Relaxed crystal structures

Pt11ZnGe24 (P2/m), relaxed in r2SCAN:
{"group": "P2/m", "cell": {"a": 8.495, "b": 8.882, "c": 8.499, "beta": 94.49}, "sites": [["Pt", "1a", 0, 0, 0], ["Pt", "1e", 0.5, 0.5, 0], ["Pt", "1f", 0, 0.5, 0.5], ["Pt", "2i", 0, 0.3348, 0], ["Pt", "2j", 0.5, 0.1709, 0], ["Pt", "2k", 0, 0.1673, 0.5], ["Pt", "2l", 0.5, 0.3308, 0.5], ["Zn", "1g", 0.5, 0, 0.5], ["Ge", "2m", 0.1004, 0, 0.7285], ["Ge", "2m", 0.3934, 0, 0.7791], ["Ge", "2n", 0.2304, 0.5, 0.1038], ["Ge", "2n", 0.2726, 0.5, 0.3992], ["Ge", "4o", 0.1024, 0.3335, 0.7298], ["Ge", "4o", 0.2293, 0.1675, 0.0996], ["Ge", "4o", 0.2675, 0.1664, 0.3938], ["Ge", "4o", 0.3971, 0.3334, 0.7685]]}

CrPt11Ge24 (P2/m), relaxed in r2SCAN:
{"group": "P2/m", "cell": {"a": 8.535, "b": 8.731, "c": 8.539, "beta": 94.09}, "sites": [["Cr", "1a", 0, 0, 0], ["Pt", "1e", 0.5, 0.5, 0], ["Pt", "1f", 0, 0.5, 0.5], ["Pt", "1g", 0.5, 0, 0.5], ["Pt", "2i", 0, 0.3265, 0], ["Pt", "2j", 0.5, 0.1679, 0], ["Pt", "2k", 0, 0.1686, 0.5], ["Pt", "2l", 0.5, 0.3344, 0.5], ["Ge", "2m", 0.1, 0, 0.728], ["Ge", "2m", 0.3933, 0, 0.7702], ["Ge", "2n", 0.2265, 0.5, 0.1002], ["Ge", "2n", 0.2684, 0.5, 0.3954], ["Ge", "4o", 0.1036, 0.3313, 0.7312], ["Ge", "4o", 0.2333, 0.1594, 0.1058], ["Ge", "4o", 0.2707, 0.1678, 0.3981], ["Ge", "4o", 0.3968, 0.333, 0.7695]]}

Pt11InGe24 (P2/m), relaxed in r2SCAN:
{"group": "P2/m", "cell": {"a": 8.451, "b": 9.245, "c": 8.459, "beta": 95.06}, "sites": [["Pt", "1a", 0, 0, 0], ["Pt", "1e", 0.5, 0.5, 0], ["Pt", "1f", 0, 0.5, 0.5], ["Pt", "2i", 0, 0.3378, 0], ["Pt", "2j", 0.5, 0.1914, 0], ["Pt", "2k", 0, 0.1716, 0.5], ["Pt", "2l", 0.5, 0.3367, 0.5], ["In", "1g", 0.5, 0, 0.5], ["Ge", "2m", 0.0973, 0, 0.723], ["Ge", "2m", 0.3934, 0, 0.8094], ["Ge", "2n", 0.2287, 0.5, 0.1014], ["Ge", "2n", 0.2712, 0.5, 0.3979], ["Ge", "4o", 0.0998, 0.3352, 0.7285], ["Ge", "4o", 0.226, 0.1713, 0.0941], ["Ge", "4o", 0.2613, 0.1847, 0.3894], ["Ge", "4o", 0.3957, 0.3389, 0.7674]]}

Pt11GaGe24 (P2/m), relaxed in r2SCAN:
{"group": "P2/m", "cell": {"a": 8.469, "b": 9.016, "c": 8.48, "beta": 94.88}, "sites": [["Pt", "1a", 0, 0, 0], ["Pt", "1e", 0.5, 0.5, 0], ["Pt", "1f", 0, 0.5, 0.5], ["Pt", "2i", 0, 0.3349, 0], ["Pt", "2j", 0.5, 0.1681, 0], ["Pt", "2k", 0, 0.1746, 0.5], ["Pt", "2l", 0.5, 0.3327, 0.5], ["Ga", "1g", 0.5, 0, 0.5], ["Ge", "2m", 0.2156, 0, 0.6076], ["Ge", "2m", 0.2722, 0, 0.9012], ["Ge", "2n", 0.1026, 0.5, 0.2296], ["Ge", "2n", 0.3987, 0.5, 0.2721], ["Ge", "4o", 0.0971, 0.1679, 0.2287], ["Ge", "4o", 0.2311, 0.3348, 0.6031], ["Ge", "4o", 0.2705, 0.3341, 0.8982], ["Ge", "4o", 0.3931, 0.1742, 0.2648]]}

MnPt11Ge24 (P2/m), relaxed in r2SCAN:
{"group": "P2/m", "cell": {"a": 8.501, "b": 8.801, "c": 8.511, "beta": 94.12}, "sites": [["Mn", "1a", 0, 0, 0], ["Pt", "1e", 0.5, 0.5, 0], ["Pt", "1f", 0, 0.5, 0.5], ["Pt", "1g", 0.5, 0, 0.5], ["Pt", "2i", 0, 0.3314, 0], ["Pt", "2j", 0.5, 0.1676, 0], ["Pt", "2k", 0, 0.1688, 0.5], ["Pt", "2l", 0.5, 0.3344, 0.5], ["Ge", "2m", 0.0998, 0, 0.7276], ["Ge", "2m", 0.3942, 0, 0.7709], ["Ge", "2n", 0.2273, 0.5, 0.1016], ["Ge", "2n", 0.2694, 0.5, 0.3964], ["Ge", "4o", 0.103, 0.332, 0.7307], ["Ge", "4o", 0.2293, 0.1601, 0.1038], ["Ge", "4o", 0.271, 0.1673, 0.397], ["Ge", "4o", 0.3973, 0.3328, 0.7705]]}

MnPt11Ge24 (P2/m), relaxed in PBEsol:
{"group": "P2/m", "cell": {"a": 8.476, "b": 8.67, "c": 8.496, "beta": 93.82}, "sites": [["Mn", "1a", 0, 0, 0], ["Pt", "1e", 0.5, 0.5, 0], ["Pt", "1f", 0, 0.5, 0.5], ["Pt", "1g", 0.5, 0, 0.5], ["Pt", "2i", 0, 0.3318, 0], ["Pt", "2j", 0.5, 0.1668, 0], ["Pt", "2k", 0, 0.1679, 0.5], ["Pt", "2l", 0.5, 0.3337, 0.5], ["Ge", "2m", 0.0945, 0, 0.7334], ["Ge", "2m", 0.3919, 0, 0.7693], ["Ge", "2n", 0.2296, 0.5, 0.102], ["Ge", "2n", 0.2685, 0.5, 0.3966], ["Ge", "4o", 0.1032, 0.3317, 0.7312], ["Ge", "4o", 0.2264, 0.1584, 0.0999], ["Ge", "4o", 0.2697, 0.167, 0.3952], ["Ge", "4o", 0.3982, 0.3324, 0.7694]]}

Pt11AlGe24 (P2/m), relaxed in r2SCAN:
{"group": "P2/m", "cell": {"a": 8.521, "b": 8.827, "c": 8.538, "beta": 94.53}, "sites": [["Pt", "1a", 0, 0, 0], ["Pt", "1e", 0.5, 0.5, 0], ["Pt", "1f", 0, 0.5, 0.5], ["Pt", "2i", 0, 0.3351, 0], ["Pt", "2j", 0.5, 0.1679, 0], ["Pt", "2k", 0, 0.1715, 0.5], ["Pt", "2l", 0.5, 0.3221, 0.5], ["Al", "1g", 0.5, 0, 0.5], ["Ge", "2m", 0.219, 0, 0.6081], ["Ge", "2m", 0.2709, 0, 0.8991], ["Ge", "2n", 0.1053, 0.5, 0.2316], ["Ge", "2n", 0.4015, 0.5, 0.2748], ["Ge", "4o", 0.097, 0.1687, 0.2297], ["Ge", "4o", 0.2322, 0.3332, 0.6034], ["Ge", "4o", 0.2694, 0.3341, 0.8968], ["Ge", "4o", 0.3897, 0.1671, 0.2614]]}

Pt11CuGe24 (P2/m), relaxed in r2SCAN:
{"group": "P2/m", "cell": {"a": 8.473, "b": 8.852, "c": 8.478, "beta": 94.28}, "sites": [["Pt", "1a", 0, 0, 0], ["Pt", "1e", 0.5, 0.5, 0], ["Pt", "1f", 0, 0.5, 0.5], ["Pt", "2i", 0, 0.3342, 0], ["Pt", "2j", 0.5, 0.1674, 0], ["Pt", "2k", 0, 0.1658, 0.5], ["Pt", "2l", 0.5, 0.332, 0.5], ["Cu", "1g", 0.5, 0, 0.5], ["Ge", "2m", 0.1033, 0, 0.7293], ["Ge", "2m", 0.3989, 0, 0.77], ["Ge", "2n", 0.2302, 0.5, 0.1038], ["Ge", "2n", 0.2724, 0.5, 0.3989], ["Ge", "4o", 0.1021, 0.3329, 0.729], ["Ge", "4o", 0.2294, 0.1662, 0.1025], ["Ge", "4o", 0.2733, 0.1607, 0.3977], ["Ge", "4o", 0.3971, 0.3327, 0.7697]]}
